Relaxed structures: Pnma LaScO3(001) on Pnma CaZrO3(001)

1 cell of LaScO3(001) on 1 of CaZrO3(001), with [100] along [100]; the film is strained by −0.4% and −1.0% in the plane and +0.6% along its normal. The learned potential PET-MAD placed the film on the substrate, for up to three pairs of terminations. DFT then relaxed up to 6 Å on each side of the interface, with the rest of the substrate held and the rest of the film rigid, and the same atoms of each slab alone.

The interface (14 Ca, 14 La, 84 O, 14 Sc and 14 Zr atoms), relaxed in r2SCAN+rVV10:
140
Lattice="5.7655 0 0 0 7.9986 0 0 0 51.84" pbc="T T F"
O 2.029 0.068 6.803
O 2.03 3.935 6.805
O 5.543 6.001 6.993
Ca 3.173 6.002 7.311
Ca 3.115 2.001 7.525
O 5.495 2.001 7.592
Zr 0.277 4.067 7.631
Zr 0.278 7.933 7.63
O 4.092 4.366 8.733
O 4.093 7.634 8.734
O 1.03 4.343 9.436
O 1.03 7.654 9.435
O 2.599 2 9.758
Ca 5.446 5.999 10.348
Zr 2.924 0.001 10.364
Zr 2.924 3.998 10.365
Ca 0.325 2 10.522
O 3.122 5.999 10.977
O 4.588 0.486 11.52
O 4.587 3.514 11.52
O 1.732 0.454 12.084
O 1.732 3.545 12.084
O 0.239 5.999 12.583
Ca 3.185 2 13.106
Zr 0 0 13.181
Zr 0 3.999 13.181
Ca 2.581 5.999 13.256
O 5.527 2 13.778
O 4.034 4.454 14.277
O 4.034 7.544 14.277
O 1.151 4.454 14.87
O 1.151 7.544 14.87
O 2.644 2 15.369
Ca 5.464 5.999 15.892
Zr 2.883 0 15.967
Ca 0.302 2 16.042
Zr 2.883 3.999 15.967
O 3.122 5.999 16.564
O 4.615 0.454 17.063
O 4.615 3.545 17.063
O 1.732 0.454 17.656
O 1.732 3.545 17.656
O 0.239 5.999 18.155
Ca 3.185 2 18.678
Zr 0 0 18.753
Zr 0 3.999 18.753
Ca 2.581 5.999 18.828
O 5.527 2 19.35
O 4.034 4.454 19.849
O 4.034 7.544 19.849
O 1.151 4.462 20.439
O 1.151 7.537 20.44
O 2.637 1.999 20.923
Ca 5.451 5.998 21.432
Zr 2.878 0 21.539
Zr 2.878 3.998 21.539
Ca 0.308 1.997 21.595
O 3.13 5.998 22.158
O 4.625 0.456 22.601
O 4.626 3.542 22.6
O 1.744 0.476 23.22
O 1.745 3.523 23.221
O 0.27 5.997 23.696
Ca 3.152 1.999 24.31
Zr 5.758 4.01 24.269
Zr 5.759 7.985 24.27
Ca 2.614 5.997 24.448
O 5.526 1.998 24.884
O 4.087 4.463 25.436
O 4.089 7.53 25.438
O 1.131 4.392 25.989
O 1.132 7.601 25.987
O 2.687 1.998 26.566
Sc 2.885 0.008 27.087
Sc 2.885 3.987 27.087
La 5.486 5.997 27.123
La 0.271 1.999 27.236
O 3.041 5.997 27.679
O 4.579 0.39 28.294
O 4.579 3.606 28.294
O 1.701 0.405 28.798
O 1.701 3.591 28.799
O 0.17 5.997 29.441
La 3.127 1.997 29.903
Sc 0 3.999 29.982
La 2.638 5.997 30.012
Sc 5.765 7.995 29.981
O 5.592 1.998 30.518
O 4.062 4.407 31.143
O 4.062 7.587 31.143
O 1.182 7.574 31.647
O 1.181 4.419 31.651
O 2.699 1.998 32.248
Sc 2.886 -0.001 32.819
Sc 2.886 3.996 32.818
La 5.521 5.997 32.763
La 0.251 1.998 32.875
O 3.072 5.997 33.389
O 4.593 0.417 33.986
O 4.59 3.577 33.989
O 1.709 0.421 34.502
O 1.708 3.574 34.502
O 0.191 5.997 35.101
La 3.135 1.998 35.615
Sc 0.004 3.996 35.672
La 2.639 5.997 35.727
Sc 0.003 7.997 35.67
O 5.582 1.997 36.242
O 4.065 4.417 36.839
O 4.063 7.577 36.841
O 1.181 4.419 37.356
O 1.182 7.574 37.352
O 2.699 1.998 37.953
Sc 2.886 -0.001 38.524
Sc 2.886 3.996 38.523
La 5.521 5.997 38.468
La 0.251 1.998 38.58
O 3.072 5.997 39.094
O 4.593 0.417 39.691
O 4.59 3.577 39.694
O 1.695 0.448 40.184
O 1.694 3.548 40.184
O 0.21 5.998 40.803
La 3.118 2.001 41.344
Sc 0.024 4.007 41.379
La 2.636 5.997 41.404
Sc 0.025 7.989 41.378
O 5.537 1.999 41.949
O 3.994 4.327 42.424
O 3.998 7.661 42.428
O 1.266 4.339 43.016
O 1.269 7.657 43.015
O 2.707 2.001 44.075
La 0.198 2.003 44.229
Sc 3.147 4.08 44.19
Sc 3.146 7.919 44.188
La 0.231 6.003 44.444
O 2.617 6 44.811
O 4.957 0.079 45.065
O 4.955 3.92 45.066

The strained slab of Pnma LaScO3(001) alone (14 La, 42 O and 14 Sc atoms), relaxed in r2SCAN+rVV10:
70
Lattice="5.7655 0 0 0 7.9986 0 0 0 32" pbc="T T F"
O 0.818 4.069 6.602
O 0.819 7.924 6.601
O 3.154 1.998 6.881
La 5.553 1.997 7.232
La 5.567 5.997 7.443
Sc 2.634 0.074 7.471
Sc 2.633 3.921 7.472
O 3.042 5.997 7.606
O 4.503 0.298 8.641
O 4.503 3.696 8.642
O 1.771 0.336 9.231
O 1.771 3.658 9.232
O 0.229 5.996 9.726
Sc 5.759 0.003 10.288
La 3.136 1.997 10.26
Sc 5.76 3.991 10.289
La 2.674 5.997 10.312
O 5.58 1.997 10.84
O 4.075 4.434 11.48
O 4.075 7.559 11.479
O 1.182 4.418 11.98
O 1.183 7.573 11.976
O 2.7 1.997 12.576
Sc 2.888 3.995 13.147
La 5.522 5.997 13.091
Sc 2.887 7.997 13.148
La 0.252 1.997 13.204
O 3.073 5.996 13.718
O 4.594 0.416 14.315
O 4.591 3.576 14.318
O 1.71 0.42 14.831
O 1.709 3.573 14.83
O 0.192 5.996 15.429
La 3.136 1.997 15.944
Sc 0.005 3.996 16.001
Sc 0.004 7.996 15.999
La 2.64 5.996 16.056
O 5.583 1.996 16.571
O 4.066 4.416 17.168
O 4.064 7.576 17.17
O 1.182 4.418 17.685
O 1.183 7.573 17.681
O 2.7 1.997 18.282
La 5.522 5.997 18.796
La 0.252 1.997 18.909
Sc 2.888 3.995 18.852
Sc 2.887 7.997 18.853
O 3.073 5.996 19.423
O 4.594 0.416 20.02
O 4.591 3.576 20.023
O 1.696 0.447 20.513
O 1.695 3.547 20.513
O 0.211 5.998 21.132
La 3.119 2 21.673
Sc 0.026 4.006 21.707
La 2.637 5.996 21.733
Sc 0.026 7.988 21.707
O 5.539 1.998 22.277
O 3.995 4.326 22.753
O 3.999 7.66 22.756
O 1.267 4.338 23.345
O 1.27 7.656 23.344
O 2.708 2 24.404
Sc 3.148 4.079 24.518
Sc 3.147 7.918 24.517
La 0.199 2.002 24.558
La 0.232 6.002 24.773
O 2.618 5.999 25.139
O 4.958 0.078 25.393
O 4.957 3.919 25.395

The interface (14 Ca, 14 La, 84 O, 14 Sc and 14 Zr atoms), relaxed in r2SCAN+rVV10:
140
Lattice="5.7655 0 0 0 7.9986 0 0 0 51.84" pbc="T T F"
O 2.029 0.068 6.693
O 2.03 3.935 6.695
O 5.543 6.001 6.883
Ca 3.173 6.002 7.201
Ca 3.115 2.001 7.415
O 5.495 2.001 7.482
Zr 0.277 4.067 7.521
Zr 0.278 7.933 7.52
O 4.092 4.366 8.623
O 4.093 7.634 8.624
O 1.03 4.343 9.326
O 1.03 7.654 9.325
O 2.599 2 9.648
Ca 5.446 5.999 10.238
Zr 2.924 0.001 10.255
Zr 2.924 3.998 10.255
Ca 0.325 2 10.412
O 3.122 5.999 10.867
O 4.588 0.486 11.409
O 4.587 3.514 11.41
O 1.732 0.454 11.974
O 1.732 3.545 11.974
O 0.239 5.999 12.473
Ca 3.185 2 12.996
Zr 0 0 13.071
Zr 0 3.999 13.071
Ca 2.581 5.999 13.146
O 5.527 2 13.668
O 4.034 4.454 14.167
O 4.034 7.544 14.167
O 1.151 4.454 14.76
O 1.151 7.544 14.76
O 2.644 2 15.259
Ca 5.464 5.999 15.782
Zr 2.883 0 15.857
Ca 0.302 2 15.932
Zr 2.883 3.999 15.857
O 3.122 5.999 16.454
O 4.615 0.454 16.953
O 4.615 3.545 16.953
O 1.732 0.454 17.546
O 1.732 3.545 17.546
O 0.239 5.999 18.045
Zr 0 0 18.643
Ca 3.185 2 18.568
Zr 0 3.999 18.643
Ca 2.581 5.999 18.718
O 5.527 2 19.24
O 4.034 4.454 19.739
O 4.034 7.544 19.739
O 1.185 4.459 20.319
O 1.185 7.538 20.32
O 2.684 1.999 20.852
Ca 5.451 5.998 21.331
Zr 2.89 4.001 21.449
Zr 2.891 7.996 21.449
Ca 0.318 1.999 21.463
O 3.07 5.998 22.082
O 4.784 0.208 22.34
O 4.784 3.789 22.34
O 1.758 0.49 23.147
O 1.756 3.507 23.146
Zr 5.707 0.069 24.147
Zr 5.706 3.928 24.147
O 0.351 5.997 24.114
Ca 2.725 5.999 24.405
O 5.1 1.998 24.521
Ca 2.746 2 24.644
O 4.102 4.387 25.411
O 4.104 7.607 25.413
O 1.121 0.347 25.908
O 1.121 3.648 25.907
O 2.286 5.997 26.8
La 5.681 5.997 26.849
La 5.574 1.998 27.09
Sc 2.814 4.072 27.098
Sc 2.815 7.922 27.099
O 3.152 1.998 27.194
O 4.562 4.413 28.242
O 4.562 7.58 28.243
O 1.788 4.168 28.887
O 1.788 7.825 28.888
O 0.071 1.997 29.419
Sc 5.745 4.004 29.943
La 3.072 5.996 29.877
Sc 5.746 7.988 29.944
La 2.614 1.998 29.979
O 5.598 5.996 30.478
O 4.041 0.398 31.116
O 4.041 3.596 31.116
O 1.154 0.419 31.624
O 1.155 3.574 31.62
O 2.672 5.996 32.22
La 5.494 1.997 32.735
Sc 2.859 3.998 32.791
La 0.224 5.996 32.847
Sc 2.859 7.994 32.791
O 3.045 1.997 33.361
O 4.566 4.415 33.958
O 4.563 7.575 33.961
O 1.682 4.419 34.474
O 1.681 7.572 34.474
O 0.164 1.997 35.073
Sc 5.742 3.997 35.643
La 3.108 5.996 35.587
Sc 5.743 7.995 35.645
La 2.612 1.997 35.7
O 5.555 5.996 36.214
O 4.038 0.416 36.811
O 4.036 3.577 36.813
O 1.154 0.419 37.329
O 1.155 3.574 37.325
O 2.672 5.996 37.925
La 5.494 1.997 38.44
Sc 2.859 3.998 38.496
Sc 2.859 7.994 38.496
La 0.224 5.996 38.552
O 3.045 1.997 39.066
O 4.566 4.415 39.663
O 4.563 7.575 39.666
O 1.665 7.511 40.119
O 1.707 4.414 40.201
O 0.138 2.018 40.751
Sc 5.75 0.01 41.319
Sc 0.012 3.989 41.341
La 3.099 6.001 41.334
La 2.689 2.002 41.395
O 5.574 5.999 41.877
O 3.975 3.715 42.427
O 4.171 0.345 42.673
O 1.368 0.558 42.713
O 1.162 3.627 43.112
O 2.69 5.995 43.93
Sc 2.528 0.079 44.212
Sc 3.044 3.922 44.179
La 0.1 5.874 44.193
La 5.541 1.906 44.254
O 3.104 1.94 44.688
O 4.839 4.101 45.102
O 0.714 7.914 45.173

The strained slab of Pnma LaScO3(001) alone (14 La, 42 O and 14 Sc atoms), relaxed in r2SCAN+rVV10:
70
Lattice="5.7655 0 0 0 7.9986 0 0 0 32" pbc="T T F"
O 0.795 0.068 6.534
O 0.795 3.924 6.533
O 3.131 5.996 6.814
La 5.529 5.996 7.165
La 5.543 1.996 7.375
Sc 2.61 4.071 7.403
Sc 2.609 7.919 7.403
O 3.018 1.996 7.537
O 4.479 4.295 8.572
O 4.479 7.696 8.573
O 1.748 4.333 9.163
O 1.747 7.655 9.164
O 0.206 1.995 9.658
La 2.65 1.996 10.243
Sc 5.735 4.001 10.22
La 3.112 5.994 10.192
Sc 5.736 7.989 10.221
O 5.556 5.995 10.771
O 4.051 0.433 11.412
O 4.051 3.558 11.411
O 1.157 0.416 11.912
O 1.158 3.571 11.908
O 2.675 5.994 12.508
La 5.497 1.995 13.023
Sc 2.862 3.995 13.079
La 0.228 5.994 13.135
Sc 2.863 7.992 13.079
O 3.049 1.994 13.649
O 4.569 4.413 14.246
O 4.567 7.573 14.249
O 1.686 4.417 14.762
O 1.684 7.57 14.762
O 0.168 1.995 15.361
Sc 5.745 3.995 15.931
La 3.111 5.994 15.876
Sc 5.746 7.992 15.932
La 2.615 1.995 15.988
O 5.559 5.993 16.502
O 4.041 0.414 17.099
O 4.039 3.575 17.102
O 1.157 0.416 17.617
O 1.158 3.571 17.613
O 2.675 5.994 18.213
La 5.497 1.995 18.728
Sc 2.862 3.995 18.784
La 0.228 5.994 18.84
Sc 2.863 7.992 18.784
O 3.049 1.994 19.355
O 4.569 4.413 19.951
O 4.567 7.573 19.954
O 1.669 7.509 20.407
O 1.71 4.412 20.489
O 0.141 2.016 21.039
Sc 5.754 0.008 21.607
Sc 0.015 3.986 21.629
La 3.102 5.999 21.622
La 2.692 2 21.683
O 5.577 5.997 22.165
O 3.978 3.713 22.715
O 4.175 0.342 22.961
O 1.371 0.556 23.001
O 1.166 3.625 23.4
O 2.693 5.993 24.218
Sc 2.532 0.077 24.5
La 5.545 1.904 24.542
Sc 3.047 3.92 24.467
La 0.104 5.872 24.481
O 3.107 1.938 24.976
O 4.842 4.099 25.39
O 0.718 7.912 25.461
